Relaxed structures from a DFT study of HBr adsorbed on amorphous Al2O3 with 7.2 F per nm²

They can include metastable forms and reference structures, such as a clean host or a free molecule. Learned potentials proposed many of the starting structures, and made any amorphous part.

A slab (Al36BrF8H7O53), relaxed in r2SCAN+rVV10 with the first 52 atoms held:
105
Lattice="10.3634 0 0 -0.0736 10.699 0 0 0 28" pbc="T T F"
H 0.559 4.656 5
H 9.607 0.713 5.199
H 5.632 10.403 5.731
O 0.467 5.129 5.829
O 9.748 10.666 5.761
H 9.216 6.821 6.071
O 5.081 10.394 6.52
H 5.85 3.325 6.611
H 1.074 0.032 6.696
O 8.667 6.339 6.703
O 9.895 2.857 6.856
O 7.309 9.059 6.923
O 7.394 1.112 7.008
O 5.21 2.731 7.013
O 2.407 3.369 7.13
Al 9.449 4.684 7.081
Al 1.776 5.05 7.104
O 2.843 6.349 7.106
Al 8.641 10.293 7.097
O 1.708 0.529 7.281
Al 1.059 2.227 7.485
Al 5.694 1.061 7.626
O 7.882 4.029 7.639
O 9.609 8.793 7.656
Al 8.473 2.212 7.85
Al 5.698 9.097 7.78
Al 8.071 7.673 7.858
O 3.776 9.044 8.201
Al 3.864 3.176 8.336
O 0.419 4.942 8.326
O 9.387 0.712 8.424
Al 3.141 7.388 8.432
O 4.031 1.361 8.509
O 6.329 7.542 8.528
Al 2.936 10.63 8.5
O 5.972 10.427 8.972
Al 6.879 4.149 9.114
O 0.801 2.328 9.245
O 5.134 4.168 9.174
Al 10.305 8.272 9.16
O 1.593 7.613 9.329
O 9.011 7.104 9.36
O 7.605 2.534 9.503
O 2.728 4.054 9.619
Al 0.226 0.58 9.739
O 4.096 6.629 9.674
Al 0.954 4.024 9.782
O 1.936 10.629 9.955
O 7.274 5.504 10.122
Al 5.875 6.843 10.183
O 9.971 9.604 10.252
Al 4.009 4.947 10.604
Al 8.88 5.94 10.703
Al 5.888 10.098 10.681
O 10.067 4.602 10.89
Al 8.13 1.843 11.046
Al 1.991 7.237 11.04
O 9.81 1.267 11.229
O 6.341 8.383 11.2
O 7.011 0.564 11.47
O 2.482 5.626 11.53
O 5.215 5.71 11.645
O 0.305 7.429 11.65
Al 2.6 10.428 11.687
O 4.457 10.554 11.658
Al 10.076 9.136 11.901
O 2.769 8.526 11.979
O 8.049 3.24 12.117
O 2.297 1.426 12.333
O 5.223 2.495 12.313
O 8.614 5.895 12.529
O 0.901 10.175 12.589
Al 9.557 4.269 12.714
Al 0.445 1.192 12.757
Al 5.746 0.695 12.941
F 0.419 2.994 12.941
Al 7.054 8.496 12.939
O 8.839 8.507 12.938
Al 3.615 2.327 13.056
Al 6.639 3.164 13.213
Al 2.264 5.222 13.27
Al 9.977 6.958 13.345
Al 5.133 5.949 13.38
O 0.552 5.425 13.471
O 3.222 3.877 13.587
Al 2.763 8.139 13.722
O 6.594 9.994 13.677
O 6.49 7.058 13.774
O 3.47 6.521 13.855
O 9.511 1.152 14.047
O 6.178 4.652 14.016
F 4.27 1.029 14.06
O 6.821 1.676 14.088
F 1.061 7.871 14.15
Al 7.676 5.654 14.252
O 8.708 4.087 14.403
Al 7.909 0.383 14.681
F 3.423 9.31 14.65
F 9.007 6.726 14.847
Al 9.4 2.615 15.144
F 8.19 9.831 15.744
F 0.499 2.942 15.838
F 8.292 1.746 16.135
H 7.36 7.571 16.663
Br 6.903 6.23 16.891

A slab (Al36BrF8H7O53), relaxed in r2SCAN+rVV10 with the first 52 atoms held:
105
Lattice="10.3634 0 0 -0.0736 10.699 0 0 0 28" pbc="T T F"
H 0.559 4.656 5
H 9.607 0.713 5.199
H 5.632 10.403 5.731
O 0.467 5.129 5.829
O 9.748 10.666 5.761
H 9.216 6.821 6.071
O 5.081 10.394 6.52
H 5.85 3.325 6.611
H 1.074 0.032 6.696
O 8.667 6.339 6.703
O 9.895 2.857 6.856
O 7.309 9.059 6.923
O 7.394 1.112 7.008
O 5.21 2.731 7.013
O 2.407 3.369 7.13
Al 9.449 4.684 7.081
Al 1.776 5.05 7.104
O 2.843 6.349 7.106
Al 8.641 10.293 7.097
O 1.708 0.529 7.281
Al 1.059 2.227 7.485
Al 5.694 1.061 7.626
O 7.882 4.029 7.639
O 9.609 8.793 7.656
Al 8.473 2.212 7.85
Al 5.698 9.097 7.78
Al 8.071 7.673 7.858
O 3.776 9.044 8.201
Al 3.864 3.176 8.336
O 0.419 4.942 8.326
O 9.387 0.712 8.424
Al 3.141 7.388 8.432
O 4.031 1.361 8.509
O 6.329 7.542 8.528
Al 2.936 10.63 8.5
O 5.972 10.427 8.972
Al 6.879 4.149 9.114
O 0.801 2.328 9.245
O 5.134 4.168 9.174
Al 10.305 8.272 9.16
O 1.593 7.613 9.329
O 9.011 7.104 9.36
O 7.605 2.534 9.503
O 2.728 4.054 9.619
Al 0.226 0.58 9.739
O 4.096 6.629 9.674
Al 0.954 4.024 9.782
O 1.936 10.629 9.955
O 7.274 5.504 10.122
Al 5.875 6.843 10.183
O 9.971 9.604 10.252
Al 4.009 4.947 10.604
Al 8.878 5.947 10.704
Al 5.893 10.09 10.683
O 10.067 4.61 10.885
Al 8.133 1.837 11.04
Al 1.983 7.236 11.042
O 9.811 1.264 11.228
O 6.344 8.375 11.213
O 7.015 0.559 11.471
O 2.481 5.627 11.528
O 5.214 5.713 11.645
O 0.299 7.431 11.654
Al 2.6 10.423 11.688
O 4.461 10.544 11.662
Al 10.072 9.136 11.903
O 2.763 8.524 11.979
O 8.052 3.239 12.102
O 2.302 1.422 12.332
O 5.223 2.483 12.298
O 8.612 5.902 12.527
O 0.896 10.178 12.59
Al 9.564 4.274 12.7
Al 0.451 1.198 12.753
Al 5.743 0.688 12.941
F 0.436 3.003 12.906
Al 7.053 8.48 12.962
O 8.839 8.509 12.951
Al 3.619 2.327 13.05
Al 6.64 3.156 13.185
Al 2.265 5.223 13.269
Al 5.132 5.941 13.383
Al 9.971 6.961 13.359
O 0.554 5.433 13.47
O 3.239 3.884 13.574
Al 2.761 8.137 13.723
O 6.607 9.994 13.679
O 6.486 7.045 13.811
O 3.47 6.52 13.857
O 9.517 1.18 14.049
O 6.183 4.636 13.992
F 4.274 1.035 14.062
O 6.819 1.682 14.086
F 1.059 7.874 14.156
Al 7.684 5.635 14.252
O 8.736 4.091 14.374
Al 7.919 0.398 14.641
F 3.427 9.318 14.634
F 8.986 6.724 14.86
Al 9.444 2.647 15.139
F 0.578 2.964 15.767
F 8.241 9.96 15.785
F 8.305 1.92 16.175
H 6.822 4.085 16.842
Br 7.093 5.481 16.955
